Relaxed structures from a DFT study of the Si vacancy at the Si core of the Frank partial of vacancy type in SiC (P63mc)

They can include metastable forms and reference structures, such as a clean host or a free molecule. Learned potentials proposed many of the starting structures, and made any amorphous part.

The defect in the perfect supercell (C384Si383, charge +2), relaxed in r2SCAN:
767
Lattice="15.992 -20.1532 0 15.992 20.1532 0 0 0 12.3107" pbc="T T T"
C 10.662 -13.23 -0.001
C 21.322 -13.23 -0.001
C 8.883 -10.701 0
C 19.545 -10.705 0
Si 10.661 -10.079 -0.001
Si 21.322 -10.079 0.001
C 10.658 -8.19 -0.001
C 15.991 -8.193 0
C 21.323 -8.191 0.003
Si 7.104 -7.555 0
Si 12.437 -7.56 -0.001
Si 17.767 -7.56 0.001
Si 23.098 -7.559 0.006
C 7.094 -5.658 -0.001
C 12.433 -5.664 -0.001
C 17.767 -5.665 0.002
C 23.101 -5.664 0.008
Si 15.99 -5.041 0
Si 21.321 -5.041 0.005
Si 26.654 -5.042 0.014
C 15.99 -3.152 0
C 21.326 -3.152 0.005
C 26.675 -3.152 0.019
C 5.308 -3.147 -0.001
Si 19.546 -2.52 0.003
Si 24.882 -2.519 0.011
C 19.548 -0.625 0.002
C 24.883 -0.626 0.006
C 30.212 -0.614 0
Si 15.993 -0.001 0
Si 21.323 -0.001 0.003
Si 26.654 0.001 0.003
C 15.993 1.888 0.001
C 21.324 1.888 0.002
C 26.657 1.885 0.002
Si 12.441 2.519 -0.001
Si 17.77 2.519 0.001
Si 23.099 2.519 0.002
C 12.439 4.415 0.001
C 17.77 4.416 0.002
C 23.101 4.414 0.001
Si 10.663 5.039 0
Si 15.993 5.037 0.002
Si 21.323 5.038 0.001
Si 26.653 5.036 -0.001
C 10.663 6.929 0.002
C 15.992 6.93 0.004
C 21.322 6.929 0.002
Si 8.885 7.558 0.001
Si 14.215 7.557 0.004
Si 19.546 7.558 0.003
Si 24.877 7.557 0
C 8.886 9.453 0.003
C 14.216 9.458 0.008
C 19.543 9.459 0.005
Si 10.661 10.075 0.005
Si 15.991 10.075 0.008
Si 21.321 10.08 0.004
C 10.665 11.967 0.009
C 15.993 11.977 0.016
C 21.314 11.977 0.005
Si 12.437 12.596 0.01
Si 17.771 12.591 0
C 12.446 14.495 0.019
Si 16.043 15.153 0.04
Si 14.276 17.672 0.049
C 16.154 17.109 0.166
C 17.111 17.785 1.142
C 0.949 -0.869 1.433
Si 15.109 -17.653 1.526
C 15.108 -15.761 1.533
Si 13.329 -15.123 1.536
Si 18.658 -15.121 1.532
C 13.329 -13.236 1.536
C 18.657 -13.236 1.536
Si 11.551 -12.599 1.537
Si 16.881 -12.601 1.535
C 11.55 -10.705 1.538
C 16.88 -10.708 1.537
C 22.211 -10.703 1.54
Si 7.996 -10.076 1.539
Si 13.327 -10.081 1.537
Si 18.656 -10.08 1.538
C 7.991 -8.185 1.538
C 13.325 -8.192 1.538
C 18.657 -8.192 1.54
C 23.989 -8.189 1.545
Si 9.771 -7.558 1.537
Si 15.102 -7.56 1.538
Si 20.433 -7.56 1.542
Si 25.762 -7.56 1.547
C 9.764 -5.662 1.536
C 15.101 -5.665 1.539
C 20.434 -5.665 1.543
Si 7.989 -5.037 1.536
Si 13.324 -5.041 1.538
Si 18.656 -5.041 1.541
Si 23.986 -5.041 1.547
C 13.323 -3.152 1.537
C 18.658 -3.152 1.541
C 23.995 -3.152 1.546
C 7.98 -3.147 1.533
C 2.441 -3.044 1.478
Si 6.209 -2.511 1.531
Si 11.547 -2.519 1.536
Si 16.88 -2.521 1.539
Si 22.211 -2.52 1.544
C 6.217 -0.621 1.528
C 11.549 -0.625 1.535
C 16.881 -0.625 1.539
C 22.215 -0.626 1.542
C 27.553 -0.629 1.545
Si 2.697 -0.023 1.516
Si 8.002 0.003 1.532
Si 13.328 -0.001 1.537
Si 18.658 -0.001 1.54
Si 23.988 0 1.543
Si 29.319 -0.003 1.533
C 2.658 1.857 1.522
C 7.997 1.889 1.534
C 13.327 1.888 1.538
C 18.658 1.888 1.54
C 23.99 1.887 1.541
C 29.326 1.875 1.54
Si 4.447 2.511 1.529
Si 9.777 2.521 1.536
Si 15.105 2.519 1.54
Si 20.434 2.519 1.541
Si 25.763 2.519 1.539
C 4.439 4.403 1.533
C 9.774 4.415 1.538
C 15.104 4.415 1.541
C 20.435 4.415 1.54
C 25.766 4.411 1.538
Si 7.998 5.039 1.537
Si 13.328 5.037 1.54
Si 18.658 5.037 1.541
Si 23.987 5.038 1.539
C 7.997 6.926 1.539
C 13.328 6.929 1.542
C 18.657 6.93 1.542
C 23.988 6.927 1.539
Si 6.22 7.556 1.538
Si 11.551 7.558 1.542
Si 16.881 7.556 1.543
Si 22.211 7.559 1.54
C 11.552 9.457 1.544
C 16.879 9.458 1.546
C 22.209 9.457 1.54
Si 7.995 10.074 1.542
Si 13.328 10.075 1.546
Si 18.656 10.076 1.544
C 18.648 11.977 1.544
Si 20.42 12.613 1.539
C 20.39 14.533 1.535
Si 18.605 15.153 1.51
C 25.768 -5.663 1.55
C 29.372 -3.16 1.568
Si 27.549 -2.515 1.558
C 13.332 11.977 1.551
Si 15.107 12.592 1.553
C 15.116 14.535 1.564
Si 13.321 15.107 1.555
C 16.014 -18.34 3.037
C 5.269 -3.139 3.047
Si 3.489 -2.481 3.041
Si 16.014 20.067 3.037
Si 17.775 -17.652 3.062
C 17.769 -15.76 3.069
Si 15.996 -15.126 3.068
C 10.662 -13.231 3.076
C 15.993 -13.239 3.073
C 21.322 -13.232 3.075
Si 14.216 -12.602 3.075
Si 19.546 -12.6 3.075
C 8.883 -10.701 3.077
C 14.215 -10.708 3.076
C 19.545 -10.706 3.077
Si 10.662 -10.079 3.076
Si 15.992 -10.081 3.076
Si 21.322 -10.08 3.079
C 10.658 -8.19 3.076
C 15.991 -8.193 3.077
C 21.322 -8.191 3.081
Si 7.102 -7.553 3.074
Si 12.437 -7.559 3.076
Si 17.768 -7.56 3.079
Si 23.098 -7.56 3.083
C 7.087 -5.654 3.07
C 12.433 -5.664 3.076
C 17.768 -5.665 3.08
C 23.101 -5.664 3.085
Si 5.311 -5.028 3.07
Si 10.657 -5.039 3.075
Si 15.99 -5.041 3.078
Si 21.321 -5.041 3.083
Si 26.648 -5.045 3.09
C 10.653 -3.15 3.073
C 15.991 -3.152 3.078
C 21.326 -3.152 3.082
C 26.665 -3.154 3.089
Si 8.879 -2.517 3.07
Si 14.214 -2.52 3.076
Si 19.546 -2.52 3.08
Si 24.876 -2.52 3.085
C 30.231 -0.668 3.072
C 3.554 -0.613 3.067
C 8.883 -0.624 3.071
C 14.215 -0.625 3.076
C 19.548 -0.625 3.079
C 24.883 -0.627 3.082
Si 5.342 0.006 3.069
Si 10.664 0 3.074
Si 15.993 -0.001 3.078
Si 21.323 -0.001 3.08
Si 26.653 0.001 3.082
C 5.33 1.886 3.069
C 10.662 1.888 3.075
C 15.993 1.888 3.079
C 21.324 1.888 3.08
C 26.657 1.884 3.078
Si 7.112 2.522 3.072
Si 12.44 2.519 3.077
Si 17.77 2.519 3.079
Si 23.099 2.519 3.079
Si 28.43 2.514 3.074
C 7.107 4.413 3.075
C 12.439 4.415 3.079
C 17.77 4.415 3.079
C 23.1 4.414 3.078
C 28.432 4.404 3.074
Si 5.331 5.034 3.073
Si 10.663 5.038 3.078
Si 15.993 5.037 3.08
Si 21.322 5.038 3.079
Si 26.653 5.036 3.076
C 10.662 6.928 3.079
C 15.992 6.93 3.081
C 21.322 6.929 3.079
Si 8.885 7.557 3.079
Si 14.215 7.555 3.082
Si 19.546 7.558 3.08
Si 24.877 7.557 3.077
C 8.885 9.452 3.081
C 14.215 9.456 3.085
C 19.543 9.458 3.081
Si 10.66 10.073 3.084
Si 15.99 10.069 3.085
Si 21.321 10.08 3.076
C 10.662 11.965 3.087
C 15.988 11.973 3.091
C 21.313 11.978 3.073
Si 12.433 12.591 3.09
Si 17.761 12.592 3.08
C 12.441 14.49 3.094
C 17.748 14.534 3.076
Si 15.966 15.043 3.133
Si 14.169 17.617 3.135
Si 15.113 -17.666 4.594
C 15.111 -15.769 4.6
Si 13.331 -15.126 4.609
Si 18.658 -15.122 4.609
C 13.33 -13.238 4.613
C 18.657 -13.236 4.612
Si 11.551 -12.6 4.615
Si 16.88 -12.602 4.612
C 11.55 -10.706 4.615
C 16.88 -10.708 4.614
C 22.211 -10.704 4.617
Si 7.995 -10.077 4.615
Si 13.327 -10.081 4.614
Si 18.656 -10.081 4.615
C 7.99 -8.185 4.612
C 13.325 -8.192 4.615
C 18.657 -8.192 4.617
C 23.988 -8.19 4.622
Si 9.77 -7.558 4.613
Si 15.102 -7.56 4.616
Si 20.433 -7.56 4.62
Si 25.762 -7.561 4.626
C 9.762 -5.662 4.612
C 15.101 -5.665 4.616
C 20.435 -5.665 4.621
C 25.767 -5.664 4.629
Si 7.987 -5.038 4.609
Si 13.324 -5.041 4.615
Si 18.656 -5.041 4.619
Si 23.985 -5.041 4.625
C 2.621 -3.16 4.577
C 13.323 -3.152 4.614
C 18.659 -3.152 4.619
C 23.994 -3.152 4.624
C 7.972 -3.149 4.602
Si 6.196 -2.514 4.596
Si 11.547 -2.52 4.612
Si 16.88 -2.521 4.617
Si 22.211 -2.52 4.621
Si 27.527 -2.519 4.632
C 0.883 -0.671 4.588
C 6.215 -0.624 4.605
C 11.549 -0.625 4.612
C 16.881 -0.625 4.617
C 22.215 -0.626 4.619
C 27.551 -0.632 4.618
Si 2.672 -0.003 4.604
Si 7.999 0.001 4.609
Si 13.328 -0.001 4.615
Si 18.658 -0.001 4.618
Si 23.988 -0.001 4.62
Si 29.322 -0.01 4.627
C 2.661 1.875 4.606
C 7.995 1.887 4.611
C 13.327 1.888 4.616
C 18.659 1.888 4.618
C 23.991 1.887 4.618
C 29.328 1.869 4.606
Si 4.445 2.517 4.609
Si 9.775 2.52 4.614
Si 15.105 2.519 4.617
Si 20.434 2.519 4.618
Si 25.764 2.519 4.617
C 4.441 4.407 4.612
C 9.773 4.414 4.616
C 15.104 4.415 4.619
C 20.435 4.415 4.618
C 25.766 4.411 4.615
Si 7.997 5.038 4.614
Si 13.328 5.037 4.618
Si 18.658 5.037 4.618
Si 23.987 5.038 4.617
C 7.996 6.926 4.616
C 13.327 6.928 4.62
C 18.657 6.93 4.619
C 23.988 6.927 4.616
Si 6.219 7.555 4.615
Si 11.549 7.555 4.62
Si 16.881 7.556 4.621
Si 22.211 7.559 4.616
C 11.549 9.453 4.622
C 16.879 9.457 4.623
C 22.208 9.457 4.615
Si 7.995 10.074 4.62
Si 13.323 10.07 4.625
Si 18.655 10.076 4.619
C 13.323 11.966 4.63
C 18.651 11.977 4.617
Si 15.096 12.574 4.636
Si 20.433 12.597 4.616
C 20.422 14.495 4.611
Si 13.304 15.096 4.645
Si 18.656 15.107 4.622
C 29.317 -3.169 4.654
C 15.088 14.491 4.654
Si 16.856 17.611 4.675
C 15.998 -18.284 6.139
Si 17.772 -17.637 6.146
C 17.77 -15.749 6.148
Si 15.994 -15.125 6.144
C 15.991 -13.238 6.149
C 7.099 -5.661 6.15
Si 5.328 -5.041 6.15
C 5.31 -3.151 6.136
C 10.652 -3.151 6.148
Si 3.543 -2.513 6.142
Si 8.877 -2.519 6.144
C 3.548 -0.628 6.139
C 8.882 -0.625 6.147
Si 5.334 0.002 6.144
C 5.33 1.886 6.147
Si 7.111 2.52 6.15
C 28.435 4.405 6.149
Si 15.982 20.144 6.146
C 10.663 -13.231 6.154
C 21.322 -13.23 6.153
Si 14.215 -12.601 6.152
Si 19.546 -12.599 6.152
C 8.883 -10.701 6.154
C 14.214 -10.707 6.153
C 19.545 -10.705 6.154
Si 10.661 -10.079 6.153
Si 15.991 -10.081 6.153
Si 21.322 -10.079 6.156
C 10.658 -8.19 6.152
C 15.991 -8.193 6.155
C 21.323 -8.191 6.159
Si 7.106 -7.558 6.153
Si 12.437 -7.56 6.153
Si 17.767 -7.56 6.156
Si 23.098 -7.559 6.162
C 12.433 -5.664 6.153
C 17.768 -5.665 6.157
C 23.102 -5.664 6.164
Si 10.657 -5.04 6.151
Si 15.99 -5.041 6.156
Si 21.322 -5.041 6.161
Si 26.647 -5.043 6.172
C 15.991 -3.152 6.156
C 21.327 -3.152 6.161
C 26.658 -3.153 6.172
Si 14.213 -2.521 6.154
Si 19.546 -2.52 6.158
Si 24.874 -2.519 6.165
C 14.215 -0.625 6.154
C 19.548 -0.625 6.157
C 24.882 -0.626 6.159
C 30.207 -0.636 6.16
Si 10.663 -0.001 6.151
Si 15.993 -0.002 6.155
Si 21.323 -0.001 6.158
Si 26.653 0 6.161
C 10.661 1.888 6.152
C 15.993 1.888 6.156
C 21.325 1.888 6.157
C 26.658 1.884 6.154
Si 12.44 2.519 6.155
Si 17.77 2.519 6.157
Si 23.099 2.519 6.157
Si 28.432 2.514 6.151
C 7.107 4.413 6.152
C 12.439 4.415 6.156
C 17.77 4.415 6.157
C 23.101 4.414 6.156
Si 5.332 5.037 6.151
Si 10.663 5.037 6.155
Si 15.993 5.037 6.158
Si 21.323 5.038 6.156
Si 26.654 5.035 6.153
C 10.662 6.927 6.158
C 15.992 6.929 6.16
C 21.323 6.929 6.156
Si 8.884 7.556 6.156
Si 14.215 7.555 6.16
Si 19.546 7.558 6.157
Si 24.877 7.557 6.154
C 8.884 9.451 6.159
C 14.214 9.454 6.163
C 19.543 9.457 6.157
Si 10.659 10.073 6.162
Si 15.99 10.07 6.165
Si 21.322 10.075 6.155
C 10.66 11.964 6.165
C 15.989 11.968 6.17
C 21.318 11.968 6.153
Si 12.431 12.588 6.173
Si 17.767 12.591 6.162
C 12.435 14.486 6.181
C 17.763 14.491 6.157
Si 15.989 15.096 6.192
C 15.972 16.985 6.182
Si 14.2 17.63 6.193
Si 15.103 -17.637 7.682
C 15.106 -15.748 7.685
Si 13.328 -15.119 7.689
Si 18.66 -15.116 7.687
C 13.327 -13.233 7.691
C 18.657 -13.231 7.69
Si 11.55 -12.598 7.692
Si 16.879 -12.601 7.689
C 11.548 -10.704 7.692
C 16.879 -10.708 7.692
C 22.211 -10.703 7.695
Si 7.996 -10.078 7.693
Si 13.326 -10.08 7.692
Si 18.656 -10.081 7.693
C 7.992 -8.188 7.691
C 13.324 -8.192 7.692
C 18.657 -8.192 7.695
C 23.989 -8.189 7.701
Si 9.772 -7.559 7.692
Si 15.102 -7.56 7.693
Si 20.433 -7.56 7.697
Si 25.763 -7.559 7.706
C 9.768 -5.664 7.69
C 15.1 -5.665 7.694
C 20.435 -5.665 7.699
C 25.769 -5.662 7.711
Si 7.995 -5.04 7.688
Si 13.323 -5.041 7.692
Si 18.656 -5.041 7.697
Si 23.987 -5.04 7.705
C 2.66 -3.153 7.678
C 7.987 -3.151 7.683
C 13.321 -3.152 7.692
C 18.659 -3.152 7.697
C 23.997 -3.151 7.706
C 29.32 -3.153 7.725
Si 6.218 -2.517 7.678
Si 11.545 -2.52 7.689
Si 16.88 -2.521 7.695
Si 22.213 -2.52 7.701
Si 27.54 -2.519 7.713
C 0.89 -0.63 7.676
C 6.217 -0.625 7.681
C 11.548 -0.625 7.69
C 16.881 -0.625 7.695
C 22.215 -0.625 7.697
C 27.545 -0.627 7.7
Si 2.668 0.005 7.68
Si 8 0.001 7.686
Si 13.328 -0.002 7.692
Si 18.658 -0.001 7.696
Si 23.989 -0.001 7.699
Si 29.313 0.001 7.699
C 2.667 1.885 7.683
C 7.996 1.888 7.688
C 13.327 1.888 7.693
C 18.659 1.888 7.696
C 23.992 1.887 7.696
C 29.322 1.882 7.69
Si 4.447 2.522 7.686
Si 9.776 2.52 7.691
Si 15.105 2.519 7.695
Si 20.435 2.519 7.696
Si 25.766 2.519 7.695
C 4.443 4.412 7.689
C 9.774 4.414 7.694
C 15.104 4.415 7.696
C 20.435 4.415 7.696
C 25.768 4.411 7.693
Si 7.998 5.038 7.692
Si 13.328 5.037 7.696
Si 18.658 5.038 7.696
Si 23.989 5.037 7.694
C 7.996 6.926 7.694
C 13.327 6.928 7.698
C 18.657 6.93 7.696
C 23.989 6.926 7.694
Si 6.22 7.557 7.693
Si 11.55 7.556 7.697
Si 16.88 7.557 7.699
Si 22.211 7.557 7.695
C 11.55 9.453 7.7
C 16.879 9.457 7.703
C 22.209 9.454 7.694
Si 7.995 10.075 7.698
Si 13.324 10.073 7.703
Si 18.657 10.073 7.698
C 13.326 11.966 7.709
C 18.655 11.967 7.697
Si 15.099 12.59 7.713
Si 20.435 12.593 7.694
C 15.101 14.489 7.723
C 20.431 14.491 7.689
Si 13.323 15.11 7.719
Si 18.661 15.108 7.692
Si 16.889 17.639 7.708
Si 15.99 -20.145 9.21
C 15.996 -18.268 9.22
Si 17.773 -17.629 9.22
C 17.771 -15.742 9.226
Si 15.994 -15.12 9.226
C 10.662 -13.229 9.232
C 15.991 -13.235 9.229
C 21.323 -13.228 9.231
Si 14.214 -12.6 9.23
Si 19.546 -12.598 9.23
C 8.882 -10.701 9.233
C 14.214 -10.706 9.231
C 19.545 -10.705 9.232
Si 10.661 -10.079 9.232
Si 15.991 -10.081 9.231
Si 21.322 -10.079 9.234
C 10.658 -8.19 9.232
C 15.991 -8.193 9.232
C 21.323 -8.19 9.236
Si 7.108 -7.559 9.231
Si 12.437 -7.56 9.232
Si 17.767 -7.56 9.234
Si 23.098 -7.559 9.239
C 7.105 -5.663 9.228
C 12.433 -5.665 9.232
C 17.767 -5.665 9.235
C 23.102 -5.664 9.242
Si 5.335 -5.041 9.225
Si 10.658 -5.041 9.23
Si 15.99 -5.041 9.233
Si 21.322 -5.041 9.239
C 5.33 -3.151 9.219
C 10.654 -3.152 9.229
C 15.99 -3.152 9.233
C 21.327 -3.152 9.239
Si 3.568 -2.515 9.205
Si 8.88 -2.519 9.225
Si 14.213 -2.521 9.231
Si 19.546 -2.52 9.236
Si 24.883 -2.519 9.247
C 3.557 -0.624 9.215
C 8.883 -0.625 9.225
C 14.215 -0.625 9.231
C 19.548 -0.625 9.235
C 24.881 -0.626 9.239
C 30.212 -0.624 9.235
Si 5.339 0.005 9.219
Si 10.664 -0.001 9.228
Si 15.993 -0.002 9.233
Si 21.324 -0.001 9.236
Si 26.652 0 9.238
C 5.333 1.888 9.224
C 10.662 1.888 9.23
C 15.993 1.888 9.234
C 21.325 1.888 9.235
C 26.657 1.886 9.234
Si 7.113 2.522 9.227
Si 12.44 2.519 9.232
Si 17.77 2.519 9.235
Si 23.1 2.519 9.235
Si 28.43 2.52 9.23
C 7.109 4.414 9.23
C 12.439 4.415 9.234
C 17.77 4.416 9.235
C 23.101 4.414 9.233
C 28.433 4.41 9.229
Si 5.334 5.04 9.228
Si 10.663 5.038 9.233
Si 15.993 5.037 9.235
Si 21.323 5.038 9.234
Si 26.654 5.037 9.232
C 10.662 6.928 9.236
C 15.992 6.929 9.237
C 21.323 6.928 9.235
Si 8.885 7.558 9.234
Si 14.215 7.557 9.238
Si 19.546 7.557 9.235
Si 24.876 7.557 9.233
C 8.886 9.453 9.236
C 14.215 9.456 9.241
C 19.545 9.455 9.236
Si 10.661 10.075 9.239
Si 15.99 10.077 9.244
Si 21.323 10.075 9.234
C 10.664 11.967 9.244
C 21.32 11.966 9.232
Si 12.438 12.597 9.249
Si 17.769 12.593 9.236
C 17.77 14.492 9.232
Si 26.656 -5.04 9.252
C 26.672 -3.15 9.258
C 15.991 11.975 9.251
C 12.448 14.496 9.261
Si 15.999 15.113 9.254
C 15.996 17.003 9.258
Si 14.22 17.64 9.256
C 2.676 -3.15 10.746
C 0.901 -0.619 10.739
Si 2.678 0.019 10.747
Si 16.928 17.666 10.745
Si 15.107 -17.643 10.763
C 15.108 -15.753 10.768
Si 13.328 -15.12 10.769
Si 18.66 -15.117 10.765
C 13.328 -13.234 10.77
C 18.657 -13.232 10.769
Si 11.55 -12.598 10.771
Si 16.88 -12.6 10.768
C 11.549 -10.704 10.771
C 16.879 -10.707 10.77
C 22.211 -10.703 10.773
Si 7.995 -10.077 10.772
Si 13.326 -10.08 10.77
Si 18.656 -10.08 10.771
C 7.991 -8.187 10.772
C 13.325 -8.192 10.771
C 18.656 -8.192 10.773
C 23.989 -8.189 10.778
Si 9.771 -7.559 10.771
Si 15.102 -7.56 10.771
Si 20.433 -7.56 10.775
Si 25.764 -7.559 10.782
C 9.766 -5.663 10.771
C 15.101 -5.665 10.772
C 20.434 -5.665 10.777
C 25.77 -5.662 10.787
Si 7.992 -5.04 10.769
Si 13.324 -5.041 10.771
Si 18.655 -5.041 10.774
Si 23.988 -5.041 10.782
C 7.985 -3.151 10.769
C 13.322 -3.152 10.77
C 18.658 -3.152 10.774
C 23.997 -3.152 10.784
C 29.371 -3.141 10.822
Si 6.217 -2.513 10.758
Si 11.547 -2.52 10.768
Si 16.88 -2.521 10.772
Si 22.213 -2.52 10.778
Si 27.564 -2.515 10.797
C 6.223 -0.623 10.758
C 11.548 -0.625 10.768
C 16.881 -0.625 10.772
C 22.215 -0.625 10.776
C 27.549 -0.625 10.778
Si 8.004 0.002 10.763
Si 13.328 -0.001 10.77
Si 18.658 -0.001 10.773
Si 23.989 -0.001 10.776
Si 29.314 0.005 10.767
C 2.671 1.892 10.757
C 7.998 1.889 10.766
C 13.327 1.888 10.771
C 18.659 1.888 10.773
C 23.991 1.887 10.774
C 29.323 1.884 10.77
Si 4.451 2.525 10.761
Si 9.777 2.521 10.769
Si 15.105 2.519 10.773
Si 20.434 2.519 10.774
Si 25.765 2.519 10.772
C 4.444 4.413 10.766
C 9.774 4.415 10.772
C 15.104 4.415 10.774
C 20.435 4.415 10.773
C 25.767 4.412 10.771
Si 7.999 5.039 10.77
Si 13.328 5.037 10.774
Si 18.658 5.038 10.774
Si 23.988 5.038 10.772
C 7.997 6.927 10.772
C 13.328 6.929 10.776
C 18.657 6.93 10.775
C 23.988 6.927 10.772
Si 6.22 7.556 10.771
Si 11.551 7.558 10.775
Si 16.881 7.557 10.776
Si 22.211 7.559 10.774
C 11.553 9.457 10.778
C 16.88 9.458 10.78
C 22.208 9.457 10.775
Si 7.995 10.075 10.775
Si 13.328 10.079 10.779
Si 18.658 10.074 10.775
C 13.335 11.977 10.786
C 18.656 11.968 10.775
Si 15.109 12.611 10.794
Si 20.436 12.595 10.77
C 15.125 14.532 10.817
C 20.434 14.493 10.765
Si 13.339 15.123 10.8
Si 18.668 15.108 10.757
Si 3.559 -2.486 12.25
C 16.007 -18.297 12.308
Si 17.775 -17.639 12.297
C 17.771 -15.751 12.304
Si 15.995 -15.122 12.306
C 15.992 -13.236 12.308
Si 14.215 -12.6 12.308
Si 19.546 -12.599 12.308
C 14.215 -10.707 12.309
Si 15.991 -10.081 12.309
Si 5.321 -5.037 12.305
Si 10.658 -5.04 12.309
C 10.654 -3.151 12.308
Si 8.881 -2.517 12.306
Si 14.213 -2.52 12.309
C 3.572 -0.617 12.28
C 8.883 -0.624 12.304
C 14.215 -0.625 12.309
Si 5.351 0.01 12.294
Si 10.664 0 12.307
C 5.335 1.889 12.3
C 10.662 1.888 12.308
Si 7.115 2.523 12.305
Si 28.43 2.516 12.309
C 7.109 4.414 12.308
C 28.433 4.406 12.309
Si 5.333 5.037 12.306
C 17.776 14.49 12.299
Si 15.992 20.129 12.274
